Relaxed structures: Rb2ZnTe2

In Rb2ZnTe2, one Te atom in 12 was replaced by P, As or Se. All runs used one cell of 30 atoms, in which the atoms and the lattice relaxed.

Rb2ZnTe2 (Ibam), relaxed in HSE06:
{"group": "Ibam", "cell": {"a": 7.598, "b": 14.648, "c": 7.102}, "sites": [["Rb", "8j", 0.1802, 0.3578, 0], ["Te", "8j", 0.1849, 0.1023, 0], ["Zn", "4a", 0, 0, 0.25]]}

Rb2ZnTe2 (Ibam), relaxed in PBEsol:
{"group": "Ibam", "cell": {"a": 7.456, "b": 14.437, "c": 6.997}, "sites": [["Rb", "8j", 0.1818, 0.3584, 0], ["Te", "8j", 0.186, 0.1032, 0], ["Zn", "4a", 0, 0, 0.25]]}

Rb2ZnTe2 (Ibam), relaxed in r2SCAN:
{"group": "Ibam", "cell": {"a": 7.561, "b": 14.634, "c": 7.067}, "sites": [["Rb", "8j", 0.1809, 0.3578, 0], ["Te", "8j", 0.1852, 0.1024, 0], ["Zn", "4a", 0, 0, 0.25]]}

P substituting for Te in Rb2ZnTe2 (Ibam), 1 in 12, spin-polarized, relaxed in HSE06:
30
Lattice="3.7906 -7.3086 -3.5221 -3.7921 -7.3081 3.5194 -7.5815 -0.0035 -14.0815" pbc="T T T"
Zn -3.688 -7.257 -15.714
Te -5.231 -8.857 -14.077
Rb -6.318 -5.285 -14.076
Zn -3.705 -7.257 -12.451
P -6.23 -13.311 -10.556
Rb -6.155 -9.453 -10.611
Te -2.371 -8.803 -10.6
Te -5.175 -5.816 -10.631
Rb -5.176 -2.148 -10.564
Te -9.936 -8.804 -10.519
Rb -8.95 -5.239 -10.492
Zn -3.788 -7.301 -8.847
Rb -5.172 -12.532 -7.122
Te -5.226 -8.783 -7.079
Te -2.398 -5.798 -7.069
Rb -6.254 -5.226 -7.076
Rb -1.361 -9.373 -7.048
Rb -2.426 -2.073 -7.042
Zn -3.805 -7.291 -5.301
Rb -2.426 -12.521 -3.498
Rb 1.386 -9.355 -3.469
Te -2.402 -8.786 -3.528
Te -5.218 -5.797 -3.534
Rb -1.369 -5.216 -3.521
Te -1.407 -1.479 -3.488
Te 2.432 -5.79 -3.441
Zn -3.808 -7.294 -1.753
Rb -1.372 -9.373 0.012
Te -2.416 -5.787 0.016
Zn -3.779 -7.299 1.812

P substituting for Te in Rb2ZnTe2 (Ibam), 1 in 12, spin-polarized, relaxed in PBEsol:
30
Lattice="3.7177 -7.1983 -3.4706 -3.7178 -7.1963 3.4664 -7.4355 -0.004 -13.8739" pbc="T T T"
Zn -3.605 -7.139 -15.461
Te -5.141 -8.739 -13.872
Rb -6.162 -5.205 -13.868
Zn -3.624 -7.142 -12.285
Rb -6.025 -9.341 -10.455
Te -5.089 -5.73 -10.477
P -6.105 -13.091 -10.399
Te -9.743 -8.678 -10.362
Te -2.325 -8.685 -10.446
Rb -5.083 -2.103 -10.406
Rb -8.784 -5.168 -10.325
Zn -3.719 -7.194 -8.715
Rb -5.087 -12.352 -7.032
Te -5.13 -8.668 -6.971
Te -2.347 -5.692 -6.97
Rb -6.152 -5.17 -6.972
Rb -1.347 -9.22 -6.946
Rb -2.37 -2.032 -6.937
Zn -3.731 -7.177 -5.224
Rb -2.369 -12.335 -3.45
Te -2.344 -8.664 -3.476
Te -5.123 -5.692 -3.483
Rb -1.35 -5.144 -3.47
Rb 1.374 -9.205 -3.419
Te 2.382 -5.69 -3.389
Te -1.388 -1.467 -3.437
Zn -3.731 -7.179 -1.729
Rb -1.353 -9.216 0.01
Te -2.358 -5.681 0.014
Zn -3.703 -7.182 1.78

P substituting for Te in Rb2ZnTe2 (Ibam), 1 in 12, spin-polarized, relaxed in r2SCAN:
30
Lattice="3.772 -7.2988 -3.5062 -3.7693 -7.2953 3.5018 -7.5401 -0.003 -14.0146" pbc="T T T"
Zn -3.661 -7.244 -15.632
Te -5.205 -8.849 -14.012
Rb -6.258 -5.269 -14.011
Zn -3.682 -7.245 -12.399
Rb -6.118 -9.462 -10.557
Te -5.151 -5.811 -10.581
P -6.203 -13.294 -10.506
Te -9.878 -8.788 -10.469
Te -2.355 -8.792 -10.549
Rb -5.153 -2.137 -10.509
Rb -8.9 -5.232 -10.439
Zn -3.768 -7.291 -8.806
Rb -5.148 -12.513 -7.093
Rb -1.359 -9.357 -7.017
Te -5.198 -8.772 -7.043
Te -2.383 -5.784 -7.039
Rb -6.23 -5.225 -7.044
Rb -2.405 -2.069 -7.006
Zn -3.782 -7.276 -5.276
Rb -2.404 -12.5 -3.482
Rb 1.386 -9.342 -3.46
Te -2.382 -8.772 -3.512
Te -5.189 -5.783 -3.518
Rb -1.361 -5.206 -3.506
Te -1.401 -1.476 -3.472
Te 2.422 -5.779 -3.426
Zn -3.782 -7.278 -1.746
Rb -1.367 -9.354 0.008
Te -2.393 -5.773 0.015
Zn -3.753 -7.283 1.801

As substituting for Te in Rb2ZnTe2 (Ibam), 1 in 12, spin-polarized, relaxed in HSE06:
30
Lattice="3.7804 -7.3135 -3.531 -3.8068 -7.3261 3.5291 -7.5857 -0.0155 -14.1187" pbc="T T T"
Zn -3.72 -7.295 -15.792
Te -5.233 -8.871 -14.114
Rb -6.324 -5.309 -14.119
Zn -3.732 -7.283 -12.451
As -6.222 -13.276 -10.59
Rb -6.174 -9.447 -10.63
Te -9.962 -8.85 -10.564
Te -2.382 -8.812 -10.611
Te -5.2 -5.834 -10.643
Rb -5.189 -2.165 -10.592
Rb -8.971 -5.266 -10.548
Zn -3.804 -7.315 -8.857
Rb -5.196 -12.553 -7.106
Rb -1.379 -9.391 -7.061
Te -5.244 -8.795 -7.088
Te -2.413 -5.812 -7.077
Rb -6.241 -5.219 -7.084
Rb -2.427 -2.075 -7.06
Zn -3.822 -7.31 -5.308
Rb -2.451 -12.549 -3.51
Rb 1.37 -9.378 -3.488
Te -2.416 -8.809 -3.537
Te -5.228 -5.816 -3.536
Te 2.406 -5.809 -3.473
Rb -1.386 -5.233 -3.529
Te -1.408 -1.49 -3.506
Zn -3.821 -7.318 -1.759
Rb -1.385 -9.403 0.006
Te -2.428 -5.815 0.013
Zn -3.798 -7.328 1.804

As substituting for Te in Rb2ZnTe2 (Ibam), 1 in 12, spin-polarized, relaxed in PBEsol:
30
Lattice="3.7073 -7.2033 -3.4794 -3.7338 -7.2154 3.4761 -7.4396 -0.0169 -13.9095" pbc="T T T"
Zn -3.64 -7.181 -15.541
Te -5.144 -8.756 -13.907
Rb -6.172 -5.231 -13.908
Zn -3.653 -7.173 -12.282
Rb -6.047 -9.325 -10.473
Te -2.335 -8.695 -10.455
Te -5.112 -5.744 -10.487
As -6.098 -13.062 -10.433
Te -9.768 -8.728 -10.407
Rb -8.808 -5.197 -10.382
Rb -5.095 -2.119 -10.434
Zn -3.734 -7.206 -8.726
Rb -5.113 -12.374 -7.014
Rb -1.365 -9.24 -6.958
Te -5.149 -8.679 -6.981
Te -2.362 -5.708 -6.976
Rb -6.133 -5.161 -6.98
Rb -2.37 -2.035 -6.955
Zn -3.747 -7.197 -5.23
Rb -2.396 -12.365 -3.461
Te -2.359 -8.688 -3.485
Te -5.135 -5.713 -3.484
Rb -1.368 -5.161 -3.477
Te -1.39 -1.479 -3.455
Rb 1.358 -9.23 -3.437
Te 2.354 -5.71 -3.42
Zn -3.746 -7.205 -1.734
Rb -1.367 -9.25 0.005
Te -2.371 -5.71 0.012
Zn -3.724 -7.214 1.775

As substituting for Te in Rb2ZnTe2 (Ibam), 1 in 12, spin-polarized, relaxed in r2SCAN:
30
Lattice="3.7624 -7.3035 -3.5153 -3.7843 -7.3131 3.5117 -7.5449 -0.0148 -14.0522" pbc="T T T"
Zn -3.694 -7.282 -15.711
Rb -6.264 -5.293 -14.053
Te -5.207 -8.862 -14.05
Zn -3.709 -7.272 -12.398
Rb -6.137 -9.452 -10.578
Te -2.366 -8.801 -10.56
Te -5.175 -5.826 -10.593
As -6.192 -13.259 -10.54
Te -9.903 -8.833 -10.515
Rb -8.923 -5.257 -10.496
Rb -5.164 -2.151 -10.538
Zn -3.784 -7.303 -8.817
Rb -5.173 -12.533 -7.078
Te -5.216 -8.785 -7.053
Rb -6.217 -5.219 -7.052
Rb -1.376 -9.376 -7.03
Te -2.397 -5.799 -7.046
Rb -2.408 -2.073 -7.025
Zn -3.799 -7.295 -5.284
Rb -2.43 -12.528 -3.495
Rb 1.371 -9.365 -3.477
Te -2.397 -8.794 -3.522
Te -5.201 -5.803 -3.52
Te 2.395 -5.798 -3.458
Rb -1.378 -5.223 -3.513
Te -1.403 -1.487 -3.49
Zn -3.797 -7.303 -1.752
Rb -1.379 -9.384 0.002
Te -2.406 -5.801 0.011
Zn -3.773 -7.312 1.793

Se substituting for Te in Rb2ZnTe2 (Ibam), 1 in 12, relaxed in HSE06:
30
Lattice="3.8194 -7.3071 -3.5304 -3.7547 -7.2741 3.5311 -7.5725 0.0339 -14.1212" pbc="T T T"
Zn -3.705 -7.231 -15.805
Te -5.178 -8.777 -14.123
Rb -6.173 -5.177 -14.107
Zn -3.733 -7.254 -12.421
Se -6.175 -13.189 -10.568
Rb -6.148 -9.466 -10.614
Te -2.364 -8.793 -10.62
Te -9.894 -8.706 -10.557
Te -5.147 -5.777 -10.621
Rb -5.143 -2.021 -10.586
Rb -8.895 -5.171 -10.525
Zn -3.761 -7.282 -8.853
Rb -5.111 -12.497 -7.136
Rb -1.324 -9.351 -7.07
Te -5.166 -8.776 -7.079
Te -2.355 -5.783 -7.083
Rb -6.264 -5.248 -7.082
Rb -2.427 -2.076 -7.059
Zn -3.757 -7.267 -5.309
Rb -2.36 -12.485 -3.523
Rb 1.415 -9.343 -3.507
Te -2.354 -8.758 -3.531
Te -5.174 -5.771 -3.546
Te 2.465 -5.77 -3.482
Rb -1.318 -5.194 -3.532
Te -1.398 -1.469 -3.508
Zn -3.758 -7.255 -1.763
Rb -1.329 -9.32 0.007
Te -2.351 -5.754 0.004
Zn -3.735 -7.247 1.793

Se substituting for Te in Rb2ZnTe2 (Ibam), 1 in 12, relaxed in PBEsol:
30
Lattice="3.7492 -7.204 -3.4788 -3.682 -7.1695 3.4794 -7.4303 0.0353 -13.9154" pbc="T T T"
Zn -3.635 -7.129 -15.578
Te -5.086 -8.663 -13.919
Rb -6.036 -5.109 -13.902
Zn -3.663 -7.152 -12.236
Rb -6.02 -9.327 -10.458
Te -2.31 -8.68 -10.464
Te -5.061 -5.685 -10.466
Se -6.046 -12.983 -10.414
Te -9.7 -8.593 -10.404
Rb -8.738 -5.104 -10.363
Rb -5.06 -1.984 -10.431
Zn -3.69 -7.177 -8.723
Rb -5.023 -12.327 -7.038
Rb -1.31 -9.207 -6.967
Te -5.074 -8.665 -6.974
Te -2.303 -5.683 -6.982
Rb -6.14 -5.182 -6.978
Rb -2.369 -2.035 -6.955
Zn -3.685 -7.161 -5.232
Rb -2.299 -12.315 -3.471
Rb 1.401 -9.203 -3.459
Te -2.299 -8.646 -3.481
Te -5.08 -5.672 -3.494
Rb -1.302 -5.128 -3.483
Te -1.38 -1.46 -3.458
Te 2.412 -5.677 -3.433
Zn -3.683 -7.149 -1.737
Rb -1.315 -9.18 0.006
Te -2.293 -5.657 0.005
Zn -3.661 -7.143 1.765

Se substituting for Te in Rb2ZnTe2 (Ibam), 1 in 12, relaxed in r2SCAN:
30
Lattice="3.8026 -7.3015 -3.5128 -3.7319 -7.2653 3.5134 -7.5333 0.0371 -14.0509" pbc="T T T"
Zn -3.685 -7.225 -15.729
Te -5.149 -8.768 -14.054
Rb -6.124 -5.168 -14.037
Zn -3.713 -7.25 -12.357
Rb -6.11 -9.465 -10.559
Te -2.345 -8.787 -10.566
Te -5.123 -5.773 -10.569
Se -6.136 -13.173 -10.516
Te -9.836 -8.695 -10.505
Rb -8.852 -5.163 -10.456
Rb -5.124 -2.019 -10.532
Zn -3.74 -7.274 -8.809
Rb -5.084 -12.485 -7.113
Te -2.339 -5.772 -7.052
Rb -1.32 -9.339 -7.035
Te -5.139 -8.768 -7.043
Rb -6.236 -5.245 -7.047
Rb -2.407 -2.071 -7.022
Zn -3.734 -7.256 -5.284
Rb -2.335 -12.469 -3.504
Rb 1.415 -9.335 -3.494
Te -2.335 -8.747 -3.514
Te -5.144 -5.759 -3.528
Te 2.453 -5.763 -3.465
Rb -1.312 -5.185 -3.517
Te -1.393 -1.465 -3.491
Zn -3.732 -7.242 -1.753
Rb -1.326 -9.309 0.006
Te -2.327 -5.743 0.006
Zn -3.709 -7.235 1.784
